Relaxed structures from a DFT study of O at the coincidence interface of Ru(0001) with bcc Ta(110)

They can include metastable forms and reference structures, such as a clean host or a free molecule. Learned potentials proposed many of the starting structures, and made any amorphous part.

A periodic cell (ORu84Ta40), relaxed in r2SCAN with the first 22 atoms held:
125
Lattice="-4.0563 7.0257 0 -6.7605 -7.0257 0 -0.5443 -0.341 24.4468" pbc="T T T"
Ta -5.84 -5.061 20.402
Ta -8.843 -3.606 20.443
Ta -6.482 -2.196 20.449
Ta -9.472 -0.865 20.43
Ta -4.063 -0.865 20.43
Ta -7.08 0.648 20.432
Ta -1.671 0.648 20.432
Ta -4.488 1.965 20.402
Ta -7.491 3.42 20.443
Ta -5.131 4.83 20.449
Ru -6.695 -4.581 22.696
Ru -5.197 -2.349 22.712
Ru -7.977 -2.241 22.729
Ru -2.569 -2.241 22.729
Ru -9.255 0.135 22.736
Ru -3.846 0.135 22.736
Ru -7.994 2.344 22.735
Ru -2.585 2.344 22.735
Ru -5.344 2.445 22.696
Ru -3.846 4.677 22.712
Ru -6.494 -0.021 22.759
Ru -1.085 -0.021 22.759
Ru -6.051 -5.843 0.422
Ru -7.435 -3.502 0.416
Ru -4.722 -3.525 0.41
Ru -8.77 -1.156 0.416
Ru -6.051 -1.19 0.421
Ru -3.362 -1.157 0.417
Ru -7.383 1.161 0.438
Ru -4.7 1.184 0.422
Ru -1.974 1.16 0.438
Ru -6.083 3.523 0.418
Ru -3.371 3.501 0.409
Ru -4.698 5.836 0.422
Ru -6.073 -4.287 2.522
Ru -7.42 -1.952 2.519
Ru -4.709 -1.959 2.518
Ru -2.013 -1.952 2.515
Ru -8.765 0.39 2.523
Ru -6.057 0.382 2.525
Ru -3.358 0.39 2.523
Ru -0.648 0.381 2.528
Ru -7.422 2.729 2.522
Ru -4.721 2.739 2.526
Ru -2.013 2.73 2.52
Ru -3.355 5.066 2.517
Ru -6.074 -5.857 4.655
Ru -7.427 -3.517 4.665
Ru -4.725 -3.517 4.662
Ru -8.779 -1.174 4.664
Ru -6.073 -1.174 4.663
Ru -3.373 -1.174 4.663
Ru -7.429 1.166 4.659
Ru -4.724 1.169 4.657
Ru -2.019 1.167 4.654
Ru -6.077 3.507 4.666
Ru -3.372 3.509 4.66
Ru -4.72 5.852 4.66
Ru -6.077 -4.303 6.805
Ru -7.425 -1.964 6.799
Ru -4.732 -1.955 6.801
Ru -2.016 -1.962 6.788
Ru -8.789 0.383 6.805
Ru -6.094 0.393 6.8
Ru -3.381 0.387 6.797
Ru -0.679 0.394 6.799
Ru -7.441 2.729 6.81
Ru -4.724 2.726 6.803
Ru -2.026 2.731 6.803
Ru -3.372 5.069 6.798
Ru -6.104 -5.874 8.917
Ru -7.433 -3.535 8.907
Ru -4.741 -3.505 8.911
Ru -8.763 -1.184 8.896
Ru -6.092 -1.159 8.913
Ru -3.372 -1.182 8.87
Ru -7.472 1.178 8.916
Ru -4.759 1.159 8.903
Ru -2.055 1.171 8.898
Ru -6.082 3.482 8.899
Ru -3.388 3.515 8.909
Ru -4.723 5.867 8.89
Ru -2.006 -1.979 10.907
Ru -6.05 -4.352 11.045
Ru -7.351 -2.039 11.045
Ru -4.71 -1.879 11.037
Ru -3.447 0.343 11.017
Ru -2.063 2.749 11.034
Ru -3.352 5.129 11.003
Ru -8.867 0.324 11.075
Ru -0.763 0.44 11.109
Ru -6.183 0.456 11.062
Ru -4.707 2.681 11.063
Ru -7.47 2.79 11.082
Ta -7.335 -4.327 13.335
Ta -2.79 -1.37 13.262
Ta -8.395 1.385 13.343
Ta -5.971 2.846 13.344
Ta -3.294 3.962 13.284
Ta -5.011 -2.928 13.352
Ta -7.929 -1.379 13.383
Ta -10.814 -0.227 13.387
Ta -5.44 -0.059 13.387
Ta -2.958 1.294 13.367
O -5.052 4.864 13.73
Ta -5.883 -5.008 15.72
Ta -8.807 -3.623 15.746
Ta -4.011 -0.78 15.736
Ta -6.954 0.64 15.746
Ta -7.529 3.431 15.741
Ta -6.432 -2.183 15.751
Ta -9.359 -0.795 15.764
Ta -1.545 0.603 15.773
Ta -4.513 2.028 15.755
Ta -5.071 4.824 15.774
Ta -7.354 -4.325 18.059
Ta -4.964 -2.884 18.079
Ta -7.916 -1.52 18.085
Ta -2.535 -1.505 18.101
Ta -10.916 -0.108 18.078
Ta -5.515 -0.075 18.075
Ta -8.466 1.317 18.072
Ta -3.054 1.31 18.09
Ta -6.019 2.727 18.061
Ta -3.589 4.114 18.106

A periodic cell (ORu84Ta40), relaxed in r2SCAN with the first 22 atoms held:
125
Lattice="-4.0563 7.0257 0 -6.7605 -7.0257 0 -0.5443 -0.341 24.4468" pbc="T T T"
Ta -5.84 -5.061 20.402
Ta -8.843 -3.606 20.443
Ta -6.482 -2.196 20.449
Ta -9.472 -0.865 20.43
Ta -4.063 -0.865 20.43
Ta -7.08 0.648 20.432
Ta -1.671 0.648 20.432
Ta -4.488 1.965 20.402
Ta -7.491 3.42 20.443
Ta -5.131 4.83 20.449
Ru -6.695 -4.581 22.696
Ru -5.197 -2.349 22.712
Ru -7.977 -2.241 22.729
Ru -2.569 -2.241 22.729
Ru -9.255 0.135 22.736
Ru -3.846 0.135 22.736
Ru -7.994 2.344 22.735
Ru -2.585 2.344 22.735
Ru -5.344 2.445 22.696
Ru -3.846 4.677 22.712
Ru -6.494 -0.021 22.759
Ru -1.085 -0.021 22.759
Ru -6.03 -5.839 0.423
Ru -7.413 -3.497 0.415
Ru -4.7 -3.521 0.41
Ru -8.746 -1.151 0.414
Ru -6.027 -1.186 0.422
Ru -3.337 -1.151 0.415
Ru -7.361 1.167 0.44
Ru -4.677 1.188 0.423
Ru -1.952 1.166 0.438
Ru -6.06 3.528 0.416
Ru -3.348 3.505 0.409
Ru -4.674 5.84 0.42
Ru -6.032 -4.279 2.522
Ru -4.666 -1.951 2.515
Ru -7.38 -1.944 2.521
Ru -1.969 -1.943 2.516
Ru -8.725 0.397 2.522
Ru -6.015 0.389 2.523
Ru -3.315 0.398 2.522
Ru -0.607 0.39 2.527
Ru -7.38 2.737 2.522
Ru -4.679 2.747 2.523
Ru -1.972 2.738 2.52
Ru -3.315 5.074 2.517
Ru -6.013 -5.844 4.659
Ru -7.368 -3.506 4.664
Ru -4.662 -3.504 4.662
Ru -8.719 -1.164 4.659
Ru -6.01 -1.163 4.655
Ru -3.307 -1.163 4.658
Ru -7.365 1.18 4.662
Ru -4.658 1.183 4.657
Ru -1.956 1.18 4.662
Ru -6.013 3.521 4.659
Ru -3.31 3.523 4.667
Ru -4.658 5.864 4.662
Ru -6.001 -4.283 6.804
Ru -7.345 -1.945 6.797
Ru -4.639 -1.938 6.794
Ru -8.707 0.393 6.793
Ru -6.003 0.404 6.787
Ru -3.292 0.394 6.797
Ru -0.598 0.407 6.801
Ru -4.648 2.746 6.805
Ru -1.95 2.75 6.809
Ru -7.352 2.752 6.802
Ru -5.986 5.081 6.8
Ru -3.295 5.089 6.81
Ru -5.998 -5.845 8.898
Ru -7.352 -3.504 8.905
Ru -4.648 -3.483 8.889
Ru -8.667 -1.18 8.892
Ru -5.99 -1.164 8.886
Ru -3.246 -1.177 8.894
Ru -7.365 1.202 8.89
Ru -4.629 1.186 8.886
Ru -1.952 1.194 8.912
Ru -5.992 3.519 8.92
Ru -3.302 3.546 8.912
Ru -4.632 5.886 8.925
Ru -5.988 0.455 10.906
Ru -5.962 -4.305 11.025
Ru -4.588 -1.89 11.014
Ru -3.317 0.338 11.04
Ru -8.699 0.371 10.972
Ru -7.362 -6.499 11.054
Ru -7.231 -1.985 11.115
Ru -9.99 -1.875 11.076
Ru -4.618 2.679 11.072
Ru -7.389 2.767 11.068
Ru -1.993 2.781 11.062
Ru -5.865 5.023 11.077
Ta -7.493 -4.298 13.343
Ta -5.308 -0.266 13.263
Ta -8.878 1.409 13.295
Ta -6.155 2.545 13.333
Ta -3.705 4.003 13.341
Ta -5.079 -2.945 13.357
Ta -2.657 -1.58 13.386
Ta -8.099 -1.397 13.377
Ta -11.019 -0.278 13.383
Ta -3.052 1.291 13.366
O -7.095 0.552 13.727
Ta -8.941 -3.63 15.726
Ta -4.071 -0.837 15.738
Ta -4.594 1.981 15.739
Ta -5.166 4.761 15.747
Ta -6.017 -5.014 15.753
Ta -6.523 -2.226 15.771
Ta -9.535 -0.823 15.77
Ta -7.057 0.572 15.77
Ta -1.64 0.558 15.755
Ta -7.604 3.384 15.756
Ta -7.432 -4.327 18.061
Ta -5.013 -2.915 18.09
Ta -7.975 -1.517 18.081
Ta -2.557 -1.549 18.079
Ta -10.972 -0.103 18.087
Ta -5.539 -0.121 18.099
Ta -8.532 1.305 18.103
Ta -3.104 1.277 18.079
Ta -6.066 2.67 18.059
Ta -3.66 4.105 18.071

A periodic cell (ORu84Ta40), relaxed in r2SCAN with the first 22 atoms held:
125
Lattice="-4.0563 7.0257 0 -6.7605 -7.0257 0 -0.5443 -0.341 24.4468" pbc="T T T"
Ta -5.84 -5.061 20.402
Ta -8.843 -3.606 20.443
Ta -6.482 -2.196 20.449
Ta -9.472 -0.865 20.43
Ta -4.063 -0.865 20.43
Ta -7.08 0.648 20.432
Ta -1.671 0.648 20.432
Ta -4.488 1.965 20.402
Ta -7.491 3.42 20.443
Ta -5.131 4.83 20.449
Ru -6.695 -4.581 22.696
Ru -5.197 -2.349 22.712
Ru -7.977 -2.241 22.729
Ru -2.569 -2.241 22.729
Ru -9.255 0.135 22.736
Ru -3.846 0.135 22.736
Ru -7.994 2.344 22.735
Ru -2.585 2.344 22.735
Ru -5.344 2.445 22.696
Ru -3.846 4.677 22.712
Ru -6.494 -0.021 22.759
Ru -1.085 -0.021 22.759
Ru -6.05 -5.841 0.424
Ru -7.434 -3.5 0.419
Ru -4.721 -3.523 0.41
Ru -8.768 -1.154 0.416
Ru -6.049 -1.188 0.42
Ru -3.36 -1.154 0.415
Ru -7.382 1.163 0.439
Ru -4.697 1.185 0.422
Ru -1.973 1.163 0.439
Ru -6.081 3.525 0.416
Ru -3.369 3.502 0.408
Ru -4.697 5.838 0.421
Ru -6.07 -4.283 2.523
Ru -4.704 -1.956 2.518
Ru -7.417 -1.948 2.518
Ru -2.009 -1.948 2.517
Ru -8.762 0.394 2.524
Ru -6.054 0.385 2.526
Ru -3.354 0.393 2.522
Ru -0.646 0.385 2.528
Ru -7.418 2.733 2.522
Ru -4.719 2.743 2.523
Ru -2.011 2.733 2.523
Ru -3.353 5.07 2.518
Ru -6.07 -5.852 4.656
Ru -7.424 -3.511 4.668
Ru -4.718 -3.51 4.665
Ru -8.775 -1.17 4.662
Ru -6.066 -1.168 4.656
Ru -3.366 -1.17 4.662
Ru -7.422 1.173 4.657
Ru -4.718 1.175 4.656
Ru -2.016 1.172 4.656
Ru -6.071 3.514 4.668
Ru -3.369 3.516 4.664
Ru -4.717 5.857 4.66
Ru -6.07 -4.294 6.798
Ru -7.414 -1.95 6.793
Ru -2.012 -1.954 6.8
Ru -4.72 -1.944 6.804
Ru -8.778 0.39 6.798
Ru -6.082 0.399 6.8
Ru -3.377 0.386 6.802
Ru -0.678 0.399 6.797
Ru -7.43 2.734 6.807
Ru -4.723 2.73 6.805
Ru -2.026 2.737 6.802
Ru -3.369 5.083 6.801
Ru -6.097 -5.867 8.899
Ru -7.436 -3.519 8.893
Ru -4.728 -3.488 8.905
Ru -8.756 -1.183 8.888
Ru -6.071 -1.156 8.915
Ru -3.35 -1.182 8.899
Ru -7.455 1.18 8.917
Ru -4.741 1.16 8.913
Ru -2.055 1.177 8.9
Ru -6.077 3.501 8.906
Ru -3.391 3.54 8.889
Ru -4.725 5.874 8.905
Ru -6.088 -4.307 10.946
Ru -7.345 -2.026 11.034
Ru -8.835 0.341 11.008
Ru -3.429 0.337 11.046
Ru -4.699 2.682 11.044
Ru -2.093 2.784 11.017
Ru -5.977 5.005 11.044
Ru -4.683 -1.895 11.085
Ru -6.155 0.457 11.075
Ru -0.744 0.463 11.06
Ru -7.478 2.781 11.055
Ru -3.344 5.172 11.056
Ta -7.586 -4.155 13.273
Ta -4.973 -3.058 13.341
Ta -8.097 1.213 13.293
Ta -5.966 2.773 13.345
Ta -3.639 4.106 13.344
Ta -2.602 -1.454 13.361
Ta -8.014 -1.448 13.38
Ta -5.387 -0.191 13.38
Ta -10.786 -0.052 13.377
Ta -3.028 1.323 13.356
O -5.864 -5.101 13.736
Ta -8.886 -3.609 15.742
Ta -3.999 -0.82 15.735
Ta -4.542 2.023 15.733
Ta -7.475 3.397 15.747
Ta -5.096 4.848 15.729
Ta -5.889 -5.006 15.779
Ta -6.45 -2.217 15.754
Ta -9.396 -0.811 15.766
Ta -6.923 0.572 15.777
Ta -1.583 0.607 15.762
Ta -7.397 -4.313 18.085
Ta -4.968 -2.92 18.079
Ta -7.926 -1.525 18.094
Ta -2.52 -1.521 18.069
Ta -10.923 -0.078 18.076
Ta -5.499 -0.108 18.08
Ta -8.451 1.296 18.106
Ta -3.067 1.316 18.08
Ta -6.017 2.695 18.065
Ta -3.629 4.135 18.074

A periodic cell (ORu84Ta40), relaxed in r2SCAN with the first 22 atoms held:
125
Lattice="-4.0563 7.0257 0 -6.7605 -7.0257 0 -0.5443 -0.341 24.4468" pbc="T T T"
Ta -5.84 -5.061 20.402
Ta -8.843 -3.606 20.443
Ta -6.482 -2.196 20.449
Ta -9.472 -0.865 20.43
Ta -4.063 -0.865 20.43
Ta -7.08 0.648 20.432
Ta -1.671 0.648 20.432
Ta -4.488 1.965 20.402
Ta -7.491 3.42 20.443
Ta -5.131 4.83 20.449
Ru -6.695 -4.581 22.696
Ru -5.197 -2.349 22.712
Ru -7.977 -2.241 22.729
Ru -2.569 -2.241 22.729
Ru -9.255 0.135 22.736
Ru -3.846 0.135 22.736
Ru -7.994 2.344 22.735
Ru -2.585 2.344 22.735
Ru -5.344 2.445 22.696
Ru -3.846 4.677 22.712
Ru -6.494 -0.021 22.759
Ru -1.085 -0.021 22.759
Ru -6.034 -5.844 0.423
Ru -7.418 -3.503 0.416
Ru -4.705 -3.525 0.412
Ru -8.751 -1.156 0.413
Ru -6.032 -1.191 0.42
Ru -3.343 -1.157 0.414
Ru -7.366 1.161 0.44
Ru -4.683 1.183 0.423
Ru -1.957 1.161 0.439
Ru -6.065 3.522 0.418
Ru -3.353 3.5 0.41
Ru -4.68 5.835 0.42
Ru -6.041 -4.287 2.523
Ru -7.388 -1.952 2.518
Ru -4.677 -1.961 2.516
Ru -1.978 -1.952 2.52
Ru -8.733 0.388 2.523
Ru -6.025 0.38 2.525
Ru -3.324 0.389 2.52
Ru -0.616 0.38 2.525
Ru -7.39 2.728 2.52
Ru -4.689 2.738 2.522
Ru -1.981 2.728 2.521
Ru -3.323 5.065 2.516
Ru -6.027 -5.856 4.653
Ru -7.379 -3.519 4.664
Ru -4.677 -3.517 4.667
Ru -8.73 -1.177 4.66
Ru -6.023 -1.176 4.661
Ru -3.323 -1.178 4.655
Ru -7.38 1.164 4.661
Ru -4.673 1.168 4.654
Ru -1.97 1.166 4.66
Ru -6.026 3.506 4.662
Ru -3.324 3.509 4.667
Ru -4.67 5.851 4.661
Ru -6.02 -4.303 6.807
Ru -7.362 -1.963 6.803
Ru -4.66 -1.952 6.8
Ru -1.953 -1.961 6.796
Ru -8.73 0.379 6.8
Ru -6.026 0.386 6.794
Ru -3.314 0.377 6.793
Ru -0.618 0.393 6.797
Ru -7.372 2.731 6.801
Ru -4.661 2.723 6.799
Ru -1.962 2.731 6.806
Ru -3.307 5.076 6.804
Ru -6.023 -5.87 8.91
Ru -7.366 -3.528 8.916
Ru -4.675 -3.503 8.901
Ru -8.685 -1.187 8.895
Ru -6.012 -1.17 8.905
Ru -3.273 -1.194 8.89
Ru -4.664 1.149 8.893
Ru -7.398 1.162 8.895
Ru -1.989 1.173 8.906
Ru -6 3.501 8.897
Ru -3.31 3.532 8.892
Ru -4.657 5.86 8.898
Ru -10.027 -1.897 11.039
Ru -4.616 -1.912 11.016
Ru -6.063 0.471 11.008
Ru -0.663 0.467 11.02
Ru -7.389 2.713 10.951
Ru -4.603 2.666 11.009
Ru -5.96 -4.36 11.054
Ru -7.232 -2.035 11.1
Ru -8.756 0.333 11.085
Ru -3.35 0.308 11.051
Ru -2.006 2.764 11.053
Ru -5.899 4.997 11.083
Ta -7.487 -4.368 13.342
Ta -5.362 -2.808 13.326
Ta -5.865 2.565 13.275
Ta -3.644 4.08 13.348
Ta -2.7 -1.554 13.376
Ta -8.095 -1.423 13.376
Ta -10.888 -0.169 13.351
Ta -5.479 -0.149 13.373
Ta -3.042 1.299 13.355
Ta -8.481 1.45 13.359
O -3.543 -3.543 13.733
Ta -8.915 -3.622 15.733
Ta -9.48 -0.78 15.73
Ta -1.604 0.564 15.729
Ta -4.569 2.011 15.746
Ta -5.986 -4.995 15.751
Ta -6.545 -2.179 15.786
Ta -4.081 -0.789 15.765
Ta -7.015 0.607 15.754
Ta -7.57 3.41 15.782
Ta -5.118 4.806 15.762
Ta -7.412 -4.318 18.066
Ta -5.018 -2.894 18.109
Ta -7.977 -1.51 18.084
Ta -2.552 -1.538 18.082
Ta -10.954 -0.096 18.064
Ta -5.548 -0.089 18.091
Ta -8.499 1.323 18.077
Ta -3.079 1.293 18.075
Ta -6.033 2.696 18.085
Ta -3.641 4.114 18.079

A periodic cell (ORu84Ta40), relaxed in r2SCAN with the first 22 atoms held:
125
Lattice="-4.0563 7.0257 0 -6.7605 -7.0257 0 -0.5443 -0.341 24.4468" pbc="T T T"
Ta -5.84 -5.061 20.402
Ta -8.843 -3.606 20.443
Ta -6.482 -2.196 20.449
Ta -9.472 -0.865 20.43
Ta -4.063 -0.865 20.43
Ta -7.08 0.648 20.432
Ta -1.671 0.648 20.432
Ta -4.488 1.965 20.402
Ta -7.491 3.42 20.443
Ta -5.131 4.83 20.449
Ru -6.695 -4.581 22.696
Ru -5.197 -2.349 22.712
Ru -7.977 -2.241 22.729
Ru -2.569 -2.241 22.729
Ru -9.255 0.135 22.736
Ru -3.846 0.135 22.736
Ru -7.994 2.344 22.735
Ru -2.585 2.344 22.735
Ru -5.344 2.445 22.696
Ru -3.846 4.677 22.712
Ru -6.494 -0.021 22.759
Ru -1.085 -0.021 22.759
Ru -6.039 -5.838 0.422
Ru -7.421 -3.498 0.416
Ru -4.71 -3.521 0.408
Ru -8.755 -1.152 0.412
Ru -6.036 -1.186 0.421
Ru -3.347 -1.152 0.415
Ru -7.369 1.165 0.437
Ru -4.687 1.187 0.422
Ru -1.961 1.165 0.438
Ru -6.07 3.527 0.415
Ru -3.358 3.505 0.408
Ru -4.685 5.84 0.42
Ru -6.048 -4.279 2.52
Ru -4.683 -1.952 2.515
Ru -7.396 -1.944 2.517
Ru -1.988 -1.945 2.519
Ru -8.741 0.397 2.519
Ru -6.033 0.389 2.526
Ru -3.332 0.397 2.521
Ru -0.623 0.389 2.524
Ru -7.397 2.737 2.519
Ru -4.696 2.747 2.521
Ru -1.989 2.737 2.519
Ru -3.33 5.074 2.514
Ru -6.035 -5.844 4.657
Ru -7.39 -3.506 4.659
Ru -4.687 -3.506 4.663
Ru -8.742 -1.164 4.658
Ru -6.036 -1.163 4.654
Ru -3.334 -1.164 4.659
Ru -7.392 1.18 4.658
Ru -4.686 1.183 4.653
Ru -1.981 1.181 4.656
Ru -6.04 3.519 4.659
Ru -3.335 3.523 4.659
Ru -4.682 5.862 4.653
Ru -6.032 -4.285 6.801
Ru -1.962 -1.952 6.792
Ru -7.372 -1.946 6.797
Ru -4.68 -1.941 6.793
Ru -8.739 0.395 6.797
Ru -6.045 0.406 6.789
Ru -3.331 0.399 6.787
Ru -0.629 0.399 6.787
Ru -7.387 2.747 6.809
Ru -4.681 2.747 6.8
Ru -1.981 2.757 6.798
Ru -3.325 5.088 6.802
Ru -6.043 -5.857 8.897
Ru -7.38 -3.502 8.915
Ru -4.684 -3.488 8.899
Ru -8.697 -1.177 8.89
Ru -3.293 -1.198 8.871
Ru -6.028 -1.141 8.9
Ru -7.411 1.191 8.912
Ru -4.716 1.193 8.877
Ru -1.964 1.221 8.868
Ru -6.028 3.518 8.923
Ru -3.334 3.546 8.913
Ru -4.68 5.871 8.915
Ru -3.357 0.385 10.826
Ru -5.999 -4.35 11.038
Ru -10.042 -1.882 11.035
Ru -4.644 -1.945 10.974
Ru -8.791 0.334 11.035
Ru -6.116 0.486 11.043
Ru -0.688 0.478 11.008
Ru -4.654 2.666 11.048
Ru -7.243 -1.999 11.088
Ru -7.429 2.78 11.086
Ru -2.016 2.786 11.071
Ru -5.882 4.98 11.134
O -3.743 -0.097 12.713
Ta -7.347 -4.295 13.355
Ta -5.004 -3.023 13.352
Ta -8.135 -1.515 13.37
Ta -5.588 -0.241 13.433
Ta -10.92 -0.148 13.367
Ta -8.464 1.28 13.367
Ta -2.969 1.526 13.417
Ta -6.064 2.626 13.351
Ta -3.753 4.14 13.362
Ta -2.627 -1.548 13.468
Ta -5.932 -5.021 15.744
Ta -8.9 -3.623 15.729
Ta -6.495 -2.225 15.749
Ta -9.479 -0.806 15.741
Ta -4.579 1.999 15.738
Ta -7.539 3.37 15.744
Ta -4.06 -0.832 15.833
Ta -7.028 0.572 15.767
Ta -1.607 0.59 15.753
Ta -5.133 4.799 15.791
Ta -7.398 -4.327 18.059
Ta -4.992 -2.92 18.086
Ta -7.963 -1.533 18.073
Ta -2.544 -1.533 18.097
Ta -10.949 -0.097 18.081
Ta -5.544 -0.109 18.087
Ta -8.495 1.293 18.076
Ta -3.083 1.304 18.079
Ta -6.042 2.687 18.066
Ta -3.639 4.119 18.081

A periodic cell (ORu84Ta40), relaxed in r2SCAN with the first 22 atoms held:
125
Lattice="-4.0563 7.0257 0 -6.7605 -7.0257 0 -0.5443 -0.341 24.4468" pbc="T T T"
Ta -5.84 -5.061 20.402
Ta -8.843 -3.606 20.443
Ta -6.482 -2.196 20.449
Ta -9.472 -0.865 20.43
Ta -4.063 -0.865 20.43
Ta -7.08 0.648 20.432
Ta -1.671 0.648 20.432
Ta -4.488 1.965 20.402
Ta -7.491 3.42 20.443
Ta -5.131 4.83 20.449
Ru -6.695 -4.581 22.696
Ru -5.197 -2.349 22.712
Ru -7.977 -2.241 22.729
Ru -2.569 -2.241 22.729
Ru -9.255 0.135 22.736
Ru -3.846 0.135 22.736
Ru -7.994 2.344 22.735
Ru -2.585 2.344 22.735
Ru -5.344 2.445 22.696
Ru -3.846 4.677 22.712
Ru -6.494 -0.021 22.759
Ru -1.085 -0.021 22.759
Ru -6.043 -5.841 0.421
Ru -7.426 -3.501 0.416
Ru -4.714 -3.524 0.408
Ru -8.761 -1.156 0.413
Ru -6.041 -1.189 0.421
Ru -3.352 -1.156 0.414
Ru -7.375 1.162 0.437
Ru -4.691 1.183 0.421
Ru -1.966 1.162 0.437
Ru -6.074 3.523 0.415
Ru -3.363 3.501 0.407
Ru -4.69 5.836 0.419
Ru -6.057 -4.286 2.521
Ru -4.692 -1.958 2.514
Ru -1.995 -1.95 2.519
Ru -7.404 -1.95 2.516
Ru -8.749 0.391 2.518
Ru -6.041 0.384 2.527
Ru -3.341 0.391 2.52
Ru -0.633 0.382 2.522
Ru -7.405 2.73 2.519
Ru -4.704 2.741 2.52
Ru -1.999 2.73 2.517
Ru -3.34 5.067 2.515
Ru -4.698 1.174 4.649
Ru -6.051 -5.856 4.653
Ru -7.406 -3.516 4.656
Ru -4.701 -3.516 4.66
Ru -8.757 -1.172 4.656
Ru -6.049 -1.171 4.656
Ru -3.347 -1.171 4.659
Ru -7.405 1.169 4.655
Ru -1.994 1.171 4.657
Ru -6.051 3.511 4.661
Ru -3.349 3.513 4.66
Ru -4.697 5.854 4.657
Ru -6.054 -4.301 6.795
Ru -7.394 -1.959 6.785
Ru -4.695 -1.951 6.793
Ru -1.979 -1.963 6.791
Ru -8.755 0.387 6.794
Ru -6.056 0.401 6.792
Ru -3.35 0.393 6.792
Ru -0.65 0.393 6.795
Ru -7.398 2.736 6.797
Ru -4.7 2.73 6.806
Ru -1.999 2.74 6.802
Ru -3.341 5.079 6.799
Ru -6.062 -5.868 8.907
Ru -7.396 -3.525 8.906
Ru -4.71 -3.546 8.872
Ru -8.713 -1.186 8.88
Ru -3.289 -1.164 8.866
Ru -6.075 -1.139 8.879
Ru -7.425 1.184 8.909
Ru -4.72 1.166 8.915
Ru -2.019 1.185 8.893
Ru -6.048 3.508 8.929
Ru -3.359 3.536 8.905
Ru -4.7 5.863 8.907
Ru -4.672 -1.91 10.812
Ru -7.289 -2.005 11.021
Ru -10.05 -1.877 11.026
Ru -8.793 0.333 11.03
Ru -3.339 0.384 10.986
Ru -0.717 0.465 11.037
Ru -2.037 2.783 11.043
Ru -6.021 -4.356 11.06
Ru -6.15 0.509 11.117
Ru -4.657 2.674 11.062
Ru -7.455 2.779 11.054
Ru -5.889 5.015 11.117
O -4.366 -1.526 12.714
Ta -7.475 -4.351 13.35
Ta -6.056 2.762 13.347
Ta -3.665 4.105 13.347
Ta -5.076 -3.173 13.429
Ta -8.014 -1.499 13.365
Ta -10.798 -0.126 13.361
Ta -8.36 1.237 13.37
Ta -3.053 1.374 13.36
Ta -2.539 -1.431 13.477
Ta -5.481 -0.1 13.478
Ta -5.927 -5.019 15.724
Ta -8.893 -3.622 15.735
Ta -9.43 -0.81 15.73
Ta -1.573 0.594 15.742
Ta -4.579 2.034 15.743
Ta -7.538 3.411 15.745
Ta -6.467 -2.223 15.754
Ta -4.023 -0.788 15.845
Ta -6.995 0.594 15.796
Ta -5.095 4.817 15.775
Ta -7.392 -4.326 18.056
Ta -4.987 -2.91 18.084
Ta -7.946 -1.531 18.08
Ta -2.526 -1.519 18.094
Ta -10.928 -0.091 18.069
Ta -5.533 -0.097 18.098
Ta -8.486 1.302 18.081
Ta -3.076 1.311 18.084
Ta -6.039 2.706 18.069
Ta -3.629 4.125 18.074
